Relaxed surfaces of GaLiP2Ba2SH2Sr (Pmm2)

Miller indices refer to the conventional cell with roughly a = 4.0 Å, b = 4.0 Å, c = 13.3 Å. A slab's termination, or an adsorbate's site, needn't be the most stable one. Unless it was free, the lattice is the bulk crystal's, which may come from another functional.

A (103) slab (8 Ba, 4 Ga, 8 H, 4 Li, 8 P, 4 S and 4 Sr atoms), relaxed in r2SCAN with the first 20 atoms held:
40
Lattice="3.993 0 0 0 17.792 0 0 0 26.1932" pbc="T T F"
Li 1.996 1.358 10.851
H 1.996 13.125 10.937
P 1.996 3.763 11.36
Sr 1.996 15.542 11.435
Ba 0 6.488 11.578
P 0 0.286 11.824
S 1.996 9.248 11.764
Ba 0 11.903 12.046
Ga 0 2.693 12.33
H 0 14.488 12.39
Li 1.996 4.036 13.803
H 1.996 15.803 13.889
P 1.996 6.441 14.311
Sr 1.996 0.428 14.386
Ba 0 9.166 14.529
S 1.996 11.926 14.715
P 0 2.964 14.775
Ba 0 14.581 14.997
Ga 0 5.371 15.282
H 0 17.166 15.342
H 1.996 10.505 7.822
Li 1.996 16.462 7.836
P 1.996 1.113 8.345
Sr 1.996 12.985 8.617
Ba 0 3.807 8.727
Ba 0 9.082 8.881
P 0 15.415 8.897
S 1.996 6.484 8.959
Ga 0 0.027 9.269
H 0 11.78 9.402
Li 1.996 6.609 16.769
H 1.996 0.54 16.95
Sr 1.996 3.089 17.362
Ba 0 12.01 17.389
S 1.996 14.518 17.638
P 0 5.578 17.7
P 1.996 9.157 17.721
Ba 0 17.106 17.9
Ga 0 7.888 18.027
H 0 1.947 18.427

A (001) slab (4 Ba, 2 Ga, 4 H, 2 Li, 4 P, 2 S and 2 Sr atoms), relaxed in r2SCAN with the first 8 atoms held:
20
Lattice="5.6414 0 0 0.0111 5.6414 0 0 0 28.9766" pbc="T T F"
P 4.234 1.41 12.658
P 1.419 4.231 12.658
Sr 1.413 1.41 14.275
Sr 4.239 4.231 14.275
H 0 0 15.697
H 2.821 0 15.731
H 0.006 2.821 15.731
H 2.826 2.821 15.697
Ba 4.234 1.41 8.455
P 1.413 1.41 9.778
P 4.239 4.231 9.778
Li 0.021 2.836 11.227
Ga 2.787 2.86 11.207
Ga 0.051 5.602 11.207
Li 2.817 5.626 11.227
Ba 1.419 4.231 17.157
Ba 4.234 1.41 17.692
S 1.413 1.41 19.215
S 4.239 4.231 19.215
Ba 1.419 4.231 20.5

A (013) slab (8 Ba, 4 Ga, 8 H, 4 Li, 8 P, 4 S and 4 Sr atoms), relaxed in r2SCAN with the first 20 atoms held:
40
Lattice="3.9851 0 0 0 17.8078 0 0 0 26.2236" pbc="T T F"
H 0 3.301 10.915
Ga 0 15.106 10.855
Sr 0 0.905 11.435
P 0 12.695 11.36
Ba 1.993 9.967 11.579
S 0 7.204 11.765
P 1.993 16.173 11.825
Ba 1.993 4.546 12.047
Li 1.993 13.76 12.328
H 1.993 1.982 12.415
Ga 0 12.42 13.809
H 0 0.615 13.869
P 0 10.009 14.315
Sr 0 16.027 14.39
Ba 1.993 7.281 14.533
S 0 4.518 14.719
P 1.993 13.487 14.779
Ba 1.993 1.86 15.001
Li 1.993 11.074 15.283
H 1.993 17.104 15.369
H 0 5.961 7.831
Ga 0 17.508 8.082
P 1.993 0.987 8.401
P 0 15.21 8.414
Sr 0 3.64 8.536
Ba 1.993 12.437 8.789
S 0 9.947 8.872
Ba 1.993 7.405 8.983
H 1.993 4.641 9.339
Li 1.993 16.23 9.341
Ga 0 9.665 16.851
H 0 15.794 16.883
P 0 7.255 17.188
Ba 1.993 4.67 17.29
S 0 1.796 17.518
Sr 0 13.226 17.485
P 1.993 10.709 17.779
Ba 1.993 17.106 17.907
Li 1.993 8.271 18.25
H 1.993 14.453 18.504

A (102) slab (8 Ba, 4 Ga, 8 H, 4 Li, 8 P, 4 S and 4 Sr atoms), relaxed in r2SCAN with the first 15 atoms held:
40
Lattice="3.993 0 0 0 15.3996 0 0 0 29.3419" pbc="T T F"
P 0 13.152 12.178
P 1.996 1.254 12.389
Ga 0 0.018 13.136
Ba 0 3.886 13.125
S 1.996 6.56 13.837
H 1.996 10.523 13.768
Ba 0 9.111 14.622
Sr 1.996 12.8 14.72
Li 1.996 1.054 14.839
H 0 11.583 15.456
P 0 15.215 15.588
P 1.996 3.316 15.799
Ga 0 2.081 16.546
Ba 0 5.949 16.535
H 1.996 12.585 17.178
Sr 1.996 9.14 8.007
Li 1.996 12.505 7.977
H 0 7.785 8.076
P 0 11.28 8.787
P 1.996 14.765 8.929
Ga 0 13.522 9.626
Ba 0 1.866 9.813
H 1.996 8.439 10.227
S 1.996 4.362 10.565
Ba 0 6.901 10.864
Sr 1.996 10.781 11.295
Li 1.996 14.38 11.391
H 0 9.379 12.065
S 1.996 8.487 17.408
Ba 0 11.178 17.926
Li 1.996 3.009 18.247
Sr 1.996 14.88 18.256
P 0 1.814 18.975
H 0 13.524 19.031
Ga 0 3.984 19.768
P 1.996 5.275 19.802
Ba 0 8.094 19.907
S 1.996 10.487 20.623
H 1.996 14.135 20.88
Ba 0 12.767 21.413
